Relaxed point defects in La2Ti2O7 (P21)

Each is one defect in a periodic cell, named by the atoms that it adds and removes. Nearby atoms may have rearranged, and its site needn't be the most stable one. Unless it was free, the lattice is the bulk crystal's, which may come from another functional.

Mo in place of one Ti atom (La16MoO56Ti15, charge -2, atomic moments summing to 1.9 μB), loosely relaxed in r2SCAN:
88
Lattice="7.784 -5.5638 -0.0024 7.784 5.5638 -0.0024 -1.9456 0 12.9324" pbc="T T T"
O 3.049 -1.345 0.78
O 10.805 -1.338 0.774
O 6.686 -1.271 0.898
O 6.683 4.309 0.896
La 0.987 -0.029 1.004
La 8.773 -0.009 1.033
O 6.945 -3.947 1.179
O 6.938 1.616 1.188
La 4.835 0.258 1.434
O 2.763 1.496 1.362
O 10.551 1.498 1.376
La 12.629 0.25 1.451
Ti 6.836 -2.486 2.309
Ti 10.694 -2.529 2.257
Ti 10.675 3.047 2.266
Ti 6.832 3.082 2.331
O 4.873 -2.764 2.48
O 8.75 -2.047 2.531
O 4.845 2.815 2.456
O 8.773 3.509 2.513
O 3.32 -0.68 3.496
O 6.427 -0.723 3.52
O 11.081 -0.689 3.496
O 6.406 4.853 3.536
O 6.948 2.158 4.04
O 6.964 -3.43 4.054
O 2.766 2.165 4.072
O 10.582 2.178 4.08
La 4.851 -2.298 4.934
Ti 2.942 0.419 4.93
Ti 6.794 0.426 4.942
Ti 10.716 0.414 4.922
Ti 6.812 -5.152 4.965
O 8.783 0.206 5.05
La 4.856 3.249 4.963
O 0.965 0.153 5.051
La 8.771 -2.305 5.174
La 8.767 3.211 5.211
O 4.844 0.808 5.266
O 12.649 0.846 5.271
O 3.129 -1.073 6.222
O 6.578 -1.062 6.244
O 10.957 -1.058 6.224
O 6.561 4.477 6.222
O 7.052 -3.97 6.647
O 2.702 1.711 6.701
O 7.052 1.712 6.682
O 10.432 1.725 6.713
O 8.832 -1.966 7.665
La 12.657 0.447 7.714
La 4.846 0.458 7.736
O 8.731 3.617 7.655
O 4.879 2.947 7.832
O 4.775 -2.62 7.895
Mo 6.814 -2.333 7.892
Ti 2.907 -2.367 8
Ti 10.693 -2.35 7.994
La 0.989 0.471 7.974
La 8.766 0.482 7.99
Ti 6.829 3.2 7.984
O 3.053 -0.617 8.856
O 6.654 -0.567 8.91
O 10.862 -0.622 8.852
O 6.643 4.875 8.882
O 7.216 -3.626 9.437
O 2.569 2.094 9.422
O 7.197 2.077 9.392
O 10.273 2.092 9.434
O 12.634 0.743 10.412
O 4.86 0.754 10.423
O 0.995 0.003 10.462
O 8.761 0.015 10.46
Ti 6.789 0.311 10.622
Ti -0.964 0.375 10.586
Ti 2.948 0.289 10.672
Ti 10.726 0.295 10.669
La 8.775 3.092 11.448
La 8.788 -2.493 11.463
O 3.094 -1.247 11.59
O 10.855 -1.245 11.586
O 6.673 -1.159 11.744
O 6.688 4.416 11.741
La 4.848 -2.788 11.899
La 4.869 2.803 11.896
O 6.955 1.535 12.039
O 6.947 -4.035 12.052
O 2.793 1.469 12.144
O 10.582 1.464 12.147

Mo in place of one Ti atom (La16MoO56Ti15, charge -1, atomic moments summing to 2.8 μB), loosely relaxed in r2SCAN:
88
Lattice="7.784 -5.5638 -0.0024 7.784 5.5638 -0.0024 -1.9456 0 12.9324" pbc="T T T"
O 3.032 -1.354 0.789
O 10.81 -1.35 0.783
O 6.694 -1.278 0.91
O 6.685 4.284 0.902
La 0.984 -0.029 1.015
La 8.769 -0.017 1.035
O 6.937 -3.961 1.187
O 6.938 1.608 1.184
La 4.841 0.249 1.419
La 12.629 0.243 1.44
O 2.769 1.486 1.362
O 10.558 1.491 1.365
Ti 10.693 -2.538 2.247
Ti 6.842 -2.504 2.308
Ti 10.683 3.033 2.256
Ti 6.835 3.068 2.305
O 4.863 -2.754 2.478
O 8.76 -2.072 2.53
O 4.858 2.813 2.475
O 8.759 3.488 2.525
O 3.316 -0.686 3.504
O 6.432 -0.719 3.544
O 11.071 -0.686 3.501
O 6.419 4.842 3.541
O 6.95 2.126 4.05
O 6.953 -3.427 4.056
O 2.788 2.155 4.077
O 10.57 2.162 4.08
La 4.84 -2.307 4.934
Ti 2.937 0.412 4.918
Ti 6.79 0.42 4.939
Ti 10.718 0.416 4.915
Ti 6.806 -5.151 4.957
O 0.982 0.174 5.038
La 4.858 3.254 4.965
O 8.759 0.188 5.063
La 8.788 -2.336 5.171
La 8.759 3.219 5.21
O 4.867 0.822 5.265
O 12.636 0.832 5.253
O 3.14 -1.041 6.213
O 6.574 -1.039 6.229
O 10.946 -1.034 6.211
O 6.575 4.491 6.219
O 7.048 -3.956 6.639
O 2.696 1.732 6.701
O 7.048 1.727 6.682
O 10.44 1.744 6.703
O 8.83 -1.948 7.649
La 4.842 0.486 7.745
La 12.655 0.451 7.724
O 8.736 3.625 7.654
O 4.874 2.979 7.829
O 4.777 -2.609 7.886
Mo 6.813 -2.324 7.894
Ti 2.906 -2.363 8.012
Ti 10.695 -2.346 8.004
La 0.983 0.48 7.989
La 8.77 0.498 7.979
Ti 6.836 3.21 7.985
O 3.053 -0.612 8.861
O 6.658 -0.553 8.9
O 10.855 -0.613 8.854
O 6.651 4.891 8.879
O 7.238 -3.596 9.442
O 2.57 2.109 9.425
O 7.187 2.093 9.395
O 10.281 2.105 9.439
O 4.855 0.743 10.42
O 12.641 0.746 10.405
O 0.996 0.012 10.469
O 8.762 0.03 10.457
Ti 6.79 0.304 10.623
Ti -0.974 0.364 10.597
Ti 2.944 0.269 10.683
Ti 10.722 0.285 10.674
La 8.783 -2.517 11.444
La 8.767 3.074 11.446
O 3.083 -1.25 11.621
O 10.852 -1.248 11.592
O 6.679 -1.164 11.742
O 6.683 4.417 11.738
La 4.85 -2.793 11.901
La 4.866 2.788 11.875
O 6.95 1.528 12.04
O 6.943 -4.041 12.058
O 2.796 1.464 12.144
O 10.586 1.459 12.148

Mo in place of one Ti atom (La16MoO56Ti15, charge +1, atomic moments summing to 0.9 μB), loosely relaxed in r2SCAN:
88
Lattice="7.784 -5.5638 -0.0024 7.784 5.5638 -0.0024 -1.9456 0 12.9324" pbc="T T T"
O 2.999 -1.347 0.786
O 10.797 -1.325 0.765
O 6.718 -1.299 0.888
O 6.703 4.269 0.889
La 0.942 -0.077 1.024
La 8.747 0.011 1.028
O 6.95 -3.968 1.177
O 6.897 1.591 1.171
O 10.573 1.499 1.323
La 4.875 0.119 1.351
La 12.642 0.235 1.356
O 2.771 1.514 1.429
Ti 6.801 -2.526 2.307
Mo 10.67 -2.517 2.296
Ti 6.825 3.041 2.303
Ti 10.665 3.018 2.253
O 4.873 -2.709 2.455
O 8.764 -2.042 2.529
O 4.866 2.878 2.467
O 8.757 3.454 2.514
O 3.285 -0.679 3.499
O 6.445 -0.723 3.532
O 11.034 -0.742 3.491
O 6.461 4.832 3.539
O 6.95 -3.435 4.049
O 6.939 2.123 4.047
O 10.582 2.142 4.062
O 2.782 2.159 4.109
Ti 6.806 -5.166 4.92
Ti 2.937 0.396 4.925
Ti 6.785 0.403 4.923
Ti 10.714 0.412 4.925
La 4.856 -2.325 4.979
La 4.879 3.246 5.019
O 0.969 0.191 5.082
O 8.761 0.207 5.076
La 8.744 -2.334 5.244
O 12.64 0.808 5.24
La 8.763 3.208 5.201
O 4.868 0.821 5.269
O 3.147 -1.033 6.221
O 6.588 -1.033 6.238
O 10.925 -1.029 6.219
O 6.577 4.542 6.245
O 7.04 -3.802 6.685
O 10.48 1.746 6.692
O 2.684 1.755 6.716
O 7.035 1.765 6.677
O 8.756 -1.947 7.68
La 4.857 0.44 7.735
La 12.648 0.442 7.721
O 8.759 3.602 7.66
O 4.864 -2.581 7.848
O 4.862 2.985 7.844
Ti 2.904 -2.362 8.018
Ti 6.82 -2.367 7.998
Ti 10.69 -2.362 8.017
La 0.976 0.462 7.955
La 8.757 0.479 7.953
Ti 6.83 3.196 7.998
O 3.052 -0.634 8.864
O 6.67 -0.649 8.874
O 10.839 -0.622 8.853
O 6.675 4.916 8.872
O 7.188 -3.486 9.395
O 2.545 2.112 9.436
O 7.176 2.067 9.386
O 10.335 2.105 9.423
O 0.977 0.021 10.435
O 8.763 0.056 10.442
O 4.852 0.706 10.41
O 12.66 0.715 10.4
Ti -0.995 0.279 10.633
Ti 6.772 0.294 10.622
Ti 2.914 0.252 10.686
Ti 10.723 0.268 10.659
La 8.772 -2.502 11.361
La 8.781 3.021 11.479
O 10.835 -1.24 11.619
O 3.058 -1.242 11.661
O 6.69 -1.17 11.732
O 6.673 4.378 11.735
La 4.87 -2.796 11.864
La 4.827 2.761 11.869
O 6.976 -4.07 12.041
O 6.921 1.51 12.025
O 2.757 1.453 12.144
O 10.606 1.459 12.127

Mo in place of one Ti atom (La16MoO56Ti15, charge -4), loosely relaxed in r2SCAN:
88
Lattice="7.784 -5.5638 -0.0024 7.784 5.5638 -0.0024 -1.9456 0 12.9324" pbc="T T T"
O 3.057 -1.31 0.784
O 10.828 -1.311 0.778
O 6.661 -1.222 0.887
O 6.65 4.348 0.904
La 0.969 0.007 0.957
La 8.76 0.037 0.965
O 6.94 -3.911 1.164
O 6.93 1.651 1.186
La 4.843 0.336 1.449
O 2.734 1.531 1.372
O 10.537 1.528 1.395
La 12.639 0.331 1.487
Ti 10.693 -2.483 2.26
Ti 6.835 -2.417 2.34
Ti 10.669 3.096 2.268
Ti 6.823 3.156 2.377
O 4.86 -2.778 2.479
O 8.75 -2.005 2.523
O 4.825 2.785 2.468
O 8.763 3.542 2.513
O 6.415 -0.797 3.539
O 3.332 -0.696 3.497
O 11.079 -0.708 3.507
O 6.385 4.762 3.536
O 6.991 -3.492 3.994
O 6.948 2.106 4.016
O 2.747 2.148 4.076
O 10.583 2.172 4.083
La 4.851 -2.316 4.914
Ti 10.712 0.407 4.942
Ti 6.819 -5.142 5.025
O 8.78 0.192 5.033
Ti 2.928 0.405 4.957
Ti 6.799 0.404 5.001
La 4.852 3.235 4.964
O 0.986 0.092 5.068
La 8.763 -2.303 5.156
La 8.751 3.178 5.212
O 4.851 0.789 5.272
O 12.637 0.794 5.269
O 3.136 -1.122 6.212
O 6.616 -1.084 6.246
O 10.908 -1.118 6.211
O 6.574 4.427 6.262
O 7.02 -3.972 6.572
O 2.7 1.64 6.693
O 7.058 1.639 6.66
O 10.449 1.664 6.712
O 8.712 3.595 7.639
O 8.809 -2.048 7.7
Mo 6.8 -2.349 7.825
La 4.839 0.421 7.753
La 12.664 0.511 7.779
O 4.878 2.878 7.778
O 4.776 -2.563 7.917
Ti 6.791 3.199 7.938
Ti 2.911 -2.367 7.993
Ti 10.663 -2.347 7.967
La 0.977 0.461 7.97
La 8.767 0.456 8.013
O 3.012 -0.596 8.849
O 10.882 -0.622 8.848
O 6.593 4.806 8.935
O 6.658 -0.685 8.965
O 7.111 -3.667 9.351
O 7.187 1.998 9.371
O 2.556 2.078 9.432
O 10.266 2.071 9.434
O 0.966 0.012 10.442
O 4.84 0.776 10.422
O 12.614 0.777 10.425
O 8.778 0.017 10.469
Ti 6.771 0.357 10.55
Ti -0.966 0.405 10.56
Ti 2.931 0.333 10.653
Ti 10.718 0.325 10.675
La 8.75 3.116 11.45
La 8.779 -2.422 11.461
O 3.077 -1.233 11.553
O 10.866 -1.24 11.569
O 6.675 -1.135 11.758
O 6.68 4.424 11.776
La 4.849 -2.751 11.916
La 4.872 2.823 11.943
O 6.958 -3.985 12.041
O 6.959 1.574 12.046
O 2.767 1.49 12.158
O 10.566 1.486 12.166

Mo in place of one Ti atom (La16MoO56Ti15, charge -3, atomic moments summing to 1 μB), loosely relaxed in r2SCAN:
88
Lattice="7.784 -5.5638 -0.0024 7.784 5.5638 -0.0024 -1.9456 0 12.9324" pbc="T T T"
O 3.05 -1.326 0.775
O 10.821 -1.322 0.769
O 6.683 -1.251 0.904
O 6.677 4.321 0.9
La 0.993 -0.021 1.015
La 8.774 -0.008 1.042
O 6.952 -3.943 1.199
O 6.952 1.629 1.192
O 2.76 1.507 1.378
O 10.541 1.507 1.386
La 4.843 0.272 1.473
La 12.622 0.269 1.479
Ti 6.841 -2.476 2.339
Ti 10.694 -2.513 2.272
Ti 6.836 3.101 2.343
Ti 10.677 3.062 2.273
O 4.866 -2.762 2.468
O 8.763 -2.024 2.521
O 4.859 2.803 2.46
O 8.769 3.539 2.514
O 3.336 -0.684 3.492
O 6.417 -0.709 3.529
O 11.096 -0.681 3.497
O 6.41 4.837 3.535
O 6.973 2.151 4.047
O 6.967 -3.398 4.057
O 2.782 2.192 4.072
O 10.563 2.186 4.078
La 4.847 -2.306 4.928
Ti 2.936 0.422 4.932
Ti 10.723 0.421 4.934
Ti 6.817 -5.148 4.972
O 0.992 0.175 5.043
Ti 6.804 0.426 4.957
La 4.866 3.253 4.952
O 8.772 0.182 5.076
La 8.78 -2.312 5.176
La 8.772 3.239 5.214
O 4.868 0.832 5.281
O 12.639 0.845 5.284
O 3.158 -1.086 6.24
O 10.97 -1.078 6.247
O 6.56 -1.074 6.256
O 6.576 4.444 6.26
O 7.059 -3.977 6.665
O 2.698 1.708 6.707
O 7.056 1.703 6.694
O 10.443 1.715 6.716
O 8.824 -1.959 7.665
La 12.664 0.433 7.711
La 4.849 0.452 7.724
O 8.75 3.613 7.674
O 4.79 -2.643 7.919
Mo 6.82 -2.337 7.9
O 4.872 2.929 7.867
Ti 2.916 -2.366 8.005
Ti 10.702 -2.35 7.991
La 0.992 0.475 7.994
La 8.77 0.486 7.993
Ti 6.828 3.207 7.97
O 3.065 -0.618 8.864
O 6.656 -0.575 8.912
O 10.867 -0.622 8.865
O 6.654 4.879 8.894
O 2.547 2.086 9.428
O 7.208 2.075 9.402
O 10.278 2.086 9.443
O 7.249 -3.609 9.454
O 4.859 0.764 10.435
O 12.646 0.758 10.418
O 0.999 -0.023 10.47
O 8.769 0.005 10.465
Ti 6.795 0.326 10.62
Ti -0.968 0.379 10.593
Ti 2.953 0.296 10.682
Ti 10.738 0.3 10.672
La 8.785 3.106 11.449
La 8.788 -2.478 11.452
O 3.106 -1.25 11.583
O 10.875 -1.247 11.574
O 6.673 -1.153 11.744
O 6.684 4.419 11.746
La 4.855 -2.784 11.934
La 4.873 2.801 11.924
O 6.967 1.543 12.043
O 6.958 -4.03 12.061
O 2.792 1.472 12.153
O 10.586 1.462 12.159

V in place of one Ti atom (La16O56Ti15V, charge +1), loosely relaxed in r2SCAN:
88
Lattice="7.784 -5.5638 -0.0024 7.784 5.5638 -0.0024 -1.9456 0 12.9324" pbc="T T T"
O 3.01 -1.341 0.795
O 10.807 -1.41 0.858
O 6.726 -1.292 0.91
O 6.676 4.266 0.907
La 0.955 -0.06 1.022
La 8.775 -0.029 1.067
O 6.943 -3.978 1.194
O 6.915 1.59 1.214
O 10.572 1.503 1.334
La 4.864 0.172 1.405
O 2.744 1.539 1.389
La 12.632 0.223 1.466
V 10.7 -2.569 2.218
Ti 6.824 -2.528 2.311
Ti 10.696 3.025 2.257
Ti 6.874 3.057 2.32
O 4.881 -2.725 2.462
O 8.85 -2.104 2.51
O 4.753 2.852 2.461
O 8.739 3.463 2.512
O 3.306 -0.657 3.473
O 6.472 -0.711 3.533
O 11.065 -0.656 3.496
O 6.416 4.857 3.519
O 6.96 -3.413 4.048
O 2.795 2.193 4.023
O 6.906 2.159 4.053
O 10.582 2.191 4.071
Ti 6.8 -5.153 4.925
Ti 2.937 0.423 4.895
Ti 6.792 0.419 4.931
Ti 10.724 0.433 4.903
La 4.868 -2.296 4.993
O 0.972 0.208 5.043
La 4.839 3.271 4.979
O 8.754 0.243 5.06
La 8.775 -2.319 5.189
La 8.756 3.218 5.234
O 4.86 0.842 5.254
O 12.652 0.85 5.253
O 3.136 -0.998 6.201
O 6.582 -1.002 6.242
O 10.922 -0.999 6.219
O 6.582 4.559 6.228
O 7.042 -3.79 6.68
O 2.683 1.789 6.675
O 7.044 1.774 6.689
O 10.472 1.779 6.708
O 8.754 -1.933 7.66
La 4.863 0.455 7.729
La 12.64 0.456 7.724
O 8.756 3.623 7.674
O 4.864 -2.564 7.843
O 4.859 2.999 7.838
La 0.98 0.484 7.946
Ti 2.902 -2.36 8.033
Ti 6.828 -2.359 7.991
Ti 10.685 -2.348 8.005
La 8.762 0.485 7.961
Ti 6.827 3.2 8.006
O 3.052 -0.614 8.856
O 6.674 -0.641 8.881
O 10.832 -0.618 8.858
O 6.675 4.931 8.863
O 7.192 -3.471 9.397
O 2.543 2.113 9.417
O 7.168 2.084 9.401
O 10.34 2.115 9.441
O 0.978 0.051 10.442
O 4.857 0.693 10.421
O 12.656 0.699 10.411
O 8.761 0.071 10.452
Ti -0.997 0.253 10.63
Ti 6.781 0.273 10.643
Ti 2.929 0.226 10.687
Ti 10.723 0.242 10.688
La 8.777 -2.572 11.36
La 8.784 2.979 11.502
O 3.057 -1.279 11.637
O 10.819 -1.29 11.605
O 6.677 4.361 11.741
O 6.71 -1.193 11.754
La 4.859 -2.813 11.877
La 4.827 2.737 11.887
O 6.954 -4.086 12.037
O 6.917 1.485 12.054
O 2.776 1.429 12.151
O 10.611 1.425 12.157

V in place of one Ti atom (La16O56Ti15V, charge -1, atomic moments summing to 1.8 μB), loosely relaxed in r2SCAN:
88
Lattice="7.784 -5.5638 -0.0024 7.784 5.5638 -0.0024 -1.9456 0 12.9324" pbc="T T T"
O 3.031 -1.352 0.789
O 10.813 -1.354 0.783
O 6.688 -1.28 0.901
O 6.685 4.277 0.9
La 0.987 -0.034 1.022
La 8.773 -0.031 1.022
O 6.938 -3.965 1.181
O 6.945 1.601 1.187
La 4.838 0.246 1.434
La 12.621 0.236 1.434
O 2.765 1.487 1.367
O 10.552 1.501 1.353
Ti 6.843 -2.506 2.299
Ti 10.69 -2.536 2.255
Ti 10.688 3.033 2.263
Ti 6.838 3.058 2.305
O 4.86 -2.743 2.482
O 8.757 -2.072 2.519
O 4.861 2.813 2.482
O 8.756 3.496 2.526
O 3.309 -0.669 3.502
O 6.436 -0.711 3.55
O 11.085 -0.671 3.493
O 6.424 4.856 3.539
O 6.947 -3.424 4.047
O 6.952 2.134 4.059
O 2.789 2.166 4.086
O 10.569 2.168 4.082
Ti 6.795 -5.144 4.939
Ti 2.938 0.421 4.922
Ti 6.797 0.416 4.941
Ti 10.719 0.417 4.911
La 4.853 -2.302 4.973
La 4.855 3.254 4.983
O 0.975 0.203 5.061
O 8.758 0.189 5.062
La 8.767 -2.346 5.215
La 8.77 3.228 5.224
O 4.874 0.825 5.268
O 12.638 0.844 5.253
O 3.138 -1.034 6.208
O 10.944 -1.024 6.206
O 6.571 4.544 6.232
O 6.592 -1.035 6.251
O 7.035 -3.822 6.645
O 2.708 1.739 6.705
O 7.062 1.747 6.68
O 10.433 1.755 6.707
O 8.836 -1.962 7.665
La 4.85 0.44 7.738
La 12.665 0.507 7.736
O 8.728 3.648 7.655
O 4.886 2.966 7.824
O 4.777 -2.581 7.873
V 6.83 -2.337 7.946
Ti 2.908 -2.359 8.019
Ti 10.695 -2.348 8.013
La 0.968 0.513 7.97
La 8.772 0.458 7.96
Ti 6.835 3.202 7.995
O 3.03 -0.599 8.853
O 6.672 -0.612 8.882
O 10.87 -0.609 8.85
O 6.654 4.912 8.878
O 7.194 -3.547 9.392
O 2.579 2.117 9.444
O 7.186 2.078 9.392
O 10.292 2.108 9.441
O 8.765 0.026 10.449
O 4.859 0.712 10.408
O 12.639 0.728 10.417
O 0.98 0.053 10.463
Ti -0.981 0.323 10.608
Ti 6.791 0.272 10.606
Ti 2.94 0.255 10.671
Ti 10.726 0.261 10.668
La 8.79 -2.542 11.429
La 8.776 3.027 11.468
O 3.067 -1.273 11.593
O 10.852 -1.268 11.588
O 6.684 -1.185 11.732
O 6.683 4.398 11.733
La 4.845 -2.803 11.881
La 4.855 2.761 11.877
O 6.941 -4.049 12.037
O 6.939 1.502 12.024
O 2.806 1.442 12.147
O 10.585 1.442 12.147

V in place of one Ti atom (La16O56Ti15V, charge -3, atomic moments summing to 3.6 μB), relaxed in r2SCAN:
88
Lattice="7.784 -5.5638 -0.0024 7.784 5.5638 -0.0024 -1.9456 0 12.9324" pbc="T T T"
O 3.04 -1.336 0.783
O 10.832 -1.338 0.775
O 6.68 -1.244 0.901
O 6.664 4.307 0.907
La 0.985 -0.02 0.993
La 8.771 -0.007 0.996
O 6.935 -3.941 1.19
O 6.95 1.635 1.183
O 2.756 1.501 1.384
O 10.539 1.502 1.389
La 4.844 0.277 1.452
La 12.616 0.273 1.473
Ti 6.84 -2.477 2.342
Ti 10.676 -2.516 2.273
Ti 6.828 3.103 2.331
Ti 10.69 3.055 2.27
O 4.85 -2.762 2.467
O 8.771 -2.037 2.513
O 4.865 2.783 2.483
O 8.753 3.527 2.525
O 3.332 -0.688 3.497
O 6.415 -0.724 3.539
O 11.098 -0.679 3.498
O 6.406 4.812 3.549
O 6.958 -3.417 4.029
O 6.972 2.115 4.048
O 2.79 2.179 4.084
O 10.555 2.172 4.085
Ti 2.923 0.409 4.929
Ti 10.727 0.417 4.932
Ti 6.806 -5.136 4.989
La 4.855 -2.317 4.956
O 1.005 0.18 5.03
Ti 6.803 0.404 4.962
La 4.866 3.25 4.974
O 8.757 0.152 5.065
La 8.769 -2.361 5.218
La 8.755 3.24 5.219
O 4.882 0.823 5.278
O 12.612 0.819 5.274
O 3.156 -1.079 6.213
O 6.591 -1.064 6.233
O 10.929 -1.081 6.217
O 6.579 4.439 6.269
O 7.039 -3.948 6.622
O 2.691 1.695 6.701
O 7.076 1.693 6.674
O 10.43 1.712 6.706
O 8.818 -1.994 7.671
La 4.865 0.422 7.731
La 12.684 0.504 7.747
O 8.746 3.626 7.665
O 4.87 2.904 7.829
O 4.792 -2.596 7.854
V 6.816 -2.327 7.873
Ti 2.918 -2.364 7.997
Ti 10.688 -2.353 7.992
La 8.761 0.443 7.968
La 0.961 0.503 7.986
Ti 6.82 3.208 7.956
O 10.882 -0.622 8.843
O 3.047 -0.612 8.85
O 6.663 -0.606 8.906
O 6.622 4.848 8.909
O 7.176 -3.646 9.391
O 2.546 2.098 9.437
O 7.208 2.051 9.378
O 10.299 2.085 9.428
O 8.777 0.001 10.448
O 4.854 0.754 10.414
O 12.63 0.765 10.423
O 0.989 0.007 10.461
Ti 6.79 0.317 10.567
Ti -0.973 0.42 10.57
Ti 2.941 0.298 10.664
Ti 10.724 0.303 10.667
La 8.783 -2.468 11.432
La 8.751 3.107 11.429
O 3.084 -1.244 11.579
O 10.869 -1.248 11.568
O 6.676 -1.149 11.73
O 6.681 4.433 11.752
La 4.847 -2.772 11.926
La 4.885 2.805 11.891
O 6.962 1.542 12.021
O 6.956 -4.008 12.053
O 2.791 1.472 12.144
O 10.569 1.466 12.149

V in place of one Ti atom (La16O56Ti15V, charge -2, atomic moments summing to 2.7 μB), loosely relaxed in r2SCAN:
88
Lattice="7.784 -5.5638 -0.0024 7.784 5.5638 -0.0024 -1.9456 0 12.9324" pbc="T T T"
O 3.044 -1.351 0.792
O 10.816 -1.351 0.783
O 6.687 -1.267 0.906
O 6.676 4.294 0.909
La 0.985 -0.031 0.995
La 8.774 -0.009 1.008
O 6.938 -3.95 1.176
O 6.943 1.617 1.189
La 4.842 0.266 1.438
O 2.761 1.484 1.384
O 10.551 1.493 1.385
La 12.628 0.255 1.461
Ti 6.843 -2.493 2.311
Ti 10.688 -2.531 2.257
Ti 10.688 3.042 2.268
Ti 6.837 3.08 2.324
O 4.866 -2.764 2.481
O 8.758 -2.057 2.521
O 4.855 2.797 2.48
O 8.763 3.5 2.525
O 3.326 -0.682 3.505
O 6.425 -0.731 3.545
O 11.088 -0.683 3.498
O 6.408 4.828 3.55
O 6.959 -3.445 4.033
O 6.954 2.128 4.048
O 2.781 2.159 4.087
O 10.576 2.167 4.089
Ti 2.938 0.413 4.927
Ti 10.721 0.411 4.92
Ti 6.811 -5.145 4.978
La 4.861 -2.314 4.961
O 0.981 0.163 5.041
O 8.77 0.182 5.049
Ti 6.798 0.408 4.954
La 4.86 3.252 4.979
La 8.763 -2.351 5.212
La 8.761 3.214 5.223
O 4.865 0.814 5.27
O 12.636 0.827 5.262
O 3.137 -1.058 6.205
O 6.605 -1.043 6.234
O 10.935 -1.048 6.208
O 6.575 4.488 6.233
O 7.04 -3.932 6.607
O 2.691 1.717 6.697
O 7.067 1.711 6.673
O 10.433 1.733 6.706
O 8.831 -1.979 7.669
La 4.858 0.429 7.748
La 12.678 0.518 7.745
O 8.727 3.636 7.652
O 4.882 2.932 7.807
O 4.781 -2.574 7.854
V 6.816 -2.316 7.875
Ti 2.91 -2.358 8.007
Ti 10.691 -2.349 8
La 0.96 0.509 7.977
La 8.767 0.451 7.973
Ti 6.827 3.205 7.981
O 10.878 -0.615 8.85
O 3.038 -0.604 8.857
O 6.669 -0.584 8.911
O 6.627 4.863 8.897
O 7.183 -3.637 9.404
O 2.565 2.113 9.439
O 7.197 2.072 9.387
O 10.294 2.101 9.436
O 4.855 0.749 10.415
O 12.631 0.756 10.423
O 0.991 0.021 10.464
O 8.771 0.017 10.455
Ti 6.782 0.301 10.59
Ti -0.975 0.405 10.574
Ti 2.934 0.286 10.674
Ti 10.717 0.293 10.675
La 8.784 -2.497 11.414
La 8.757 3.087 11.435
O 3.08 -1.245 11.6
O 10.857 -1.25 11.583
O 6.679 -1.159 11.739
O 6.685 4.424 11.749
La 4.842 -2.782 11.897
La 4.877 2.796 11.892
O 6.957 1.533 12.031
O 6.952 -4.019 12.055
O 2.793 1.469 12.148
O 10.575 1.463 12.152

V in place of one Ti atom (La16O56Ti15V, atomic moments summing to 0.9 μB), loosely relaxed in r2SCAN:
88
Lattice="7.784 -5.5638 -0.0024 7.784 5.5638 -0.0024 -1.9456 0 12.9324" pbc="T T T"
O 3.011 -1.354 0.79
O 10.793 -1.37 0.781
O 6.702 -1.298 0.891
O 6.713 4.263 0.891
La 8.77 -0.054 1.033
La 0.982 -0.033 1.064
O 6.912 -3.976 1.197
O 6.939 1.582 1.182
O 10.572 1.473 1.319
La 4.847 0.206 1.377
La 12.626 0.158 1.387
O 2.782 1.481 1.356
Ti 10.684 2.987 2.229
Ti 10.679 -2.557 2.27
Ti 6.827 -2.514 2.305
Ti 6.837 3.037 2.298
O 4.838 -2.667 2.489
O 8.745 -2.086 2.531
O 4.87 2.862 2.469
O 8.768 3.479 2.529
O 6.43 -0.688 3.53
O 11.075 -0.667 3.488
O 3.242 -0.584 3.536
O 6.461 4.865 3.535
O 6.923 -3.408 4.061
O 6.948 2.148 4.058
O 2.793 2.181 4.08
O 10.58 2.183 4.069
Ti 6.807 -5.145 4.932
V 2.952 0.418 4.906
Ti 6.797 0.416 4.928
Ti 10.721 0.422 4.903
La 4.86 -2.3 4.994
La 4.857 3.253 4.976
O 0.968 0.24 5.092
O 8.757 0.206 5.065
La 8.77 -2.354 5.204
La 8.773 3.253 5.197
O 4.859 0.835 5.269
O 12.643 0.845 5.263
O 3.14 -1.007 6.228
O 6.588 -1.02 6.24
O 10.934 -1.007 6.214
O 6.577 4.549 6.24
O 7.035 -3.799 6.692
O 2.697 1.759 6.703
O 7.033 1.764 6.688
O 10.473 1.772 6.703
O 8.761 -1.947 7.664
La 4.855 0.448 7.715
La 12.65 0.444 7.724
O 8.752 3.62 7.667
O 4.863 -2.57 7.85
La 8.76 0.479 7.945
O 4.863 2.996 7.858
Ti 2.899 -2.361 8.018
Ti 6.831 -2.365 8
Ti 10.69 -2.363 8.015
La 0.976 0.481 7.956
Ti 6.83 3.197 7.998
O 3.047 -0.618 8.858
O 6.676 -0.639 8.866
O 10.834 -0.618 8.85
O 6.678 4.923 8.872
O 7.186 -3.477 9.4
O 2.549 2.112 9.431
O 7.185 2.082 9.395
O 10.33 2.114 9.429
O 8.763 0.045 10.441
O 4.866 0.705 10.403
O 12.651 0.704 10.404
O 0.98 0.054 10.452
Ti -0.996 0.275 10.631
Ti 6.789 0.273 10.625
Ti 2.939 0.249 10.671
Ti 10.718 0.245 10.67
La 8.786 -2.546 11.487
La 8.786 3.008 11.478
O 3.06 -1.261 11.62
O 10.848 -1.265 11.617
O 6.681 -1.193 11.73
O 6.692 4.377 11.738
La 4.844 -2.818 11.887
La 4.856 2.754 11.875
O 6.931 -4.072 12.038
O 6.934 1.492 12.029
O 2.814 1.444 12.14
O 10.593 1.439 12.133
